Relaxed structures: Li4SrSe2I2

A uniaxial stress strained Li4SrSe2I2 along [110]. Positive strain is tensile. Indices refer to the conventional cell of the ordered crystal (P4/mmm). The atoms and the rest of the lattice relaxed, so that the only stress is the imposed one.

Li4SrSe2I2 (P4/mmm), -2% uniaxial strain along [110], relaxed in PBEsol (Quantum ESPRESSO):
{"group": "Cmmm", "cell": {"a": 6.489, "b": 6.638, "c": 11.344}, "sites": [["I", "2a", 0, 0, 0], ["I", "2d", 0, 0, 0.5], ["Li", "8m", 0.25, 0.25, 0.1667], ["Se", "4l", 0, 0.5, 0.239], ["Sr", "2c", 0, 0.5, 0.5]]}

Li4SrSe2I2 (P4/mmm), -1% uniaxial strain along [110], relaxed in PBEsol (Quantum ESPRESSO):
{"group": "Cmmm", "cell": {"a": 6.556, "b": 6.63, "c": 11.298}, "sites": [["I", "2a", 0, 0, 0], ["I", "2d", 0, 0, 0.5], ["Li", "8m", 0.25, 0.25, 0.1667], ["Se", "4l", 0, 0.5, 0.238], ["Sr", "2c", 0, 0.5, 0.5]]}

Li4SrSe2I2 (P4/mmm), +1% uniaxial strain along [110], relaxed in PBEsol (Quantum ESPRESSO):
{"group": "Cmmm", "cell": {"a": 6.613, "b": 6.688, "c": 11.207}, "sites": [["I", "2a", 0, 0, 0], ["I", "2d", 0, 0, 0.5], ["Li", "8m", 0.25, 0.25, 0.1668], ["Se", "4l", 0, 0.5, 0.2361], ["Sr", "2c", 0, 0.5, 0.5]]}

Li4SrSe2I2 (P4/mmm), +2% uniaxial strain along [110], relaxed in PBEsol (Quantum ESPRESSO):
{"group": "Cmmm", "cell": {"a": 6.607, "b": 6.754, "c": 11.163}, "sites": [["I", "2a", 0, 0, 0], ["I", "2d", 0, 0, 0.5], ["Li", "8m", 0.25, 0.25, 0.1669], ["Se", "4l", 0, 0.5, 0.2351], ["Sr", "2c", 0, 0.5, 0.5]]}

Li4SrSe2I2 (P4/mmm), +2% uniaxial strain along [110], other dimensions held, relaxed in PBEsol (Quantum ESPRESSO):
{"group": "Cmmm", "cell": {"a": 6.622, "b": 6.754, "c": 11.252}, "sites": [["I", "2a", 0, 0, 0], ["I", "2d", 0, 0, 0.5], ["Li", "8m", 0.25, 0.25, 0.1675], ["Se", "4l", 0, 0.5, 0.2363], ["Sr", "2c", 0, 0.5, 0.5]]}
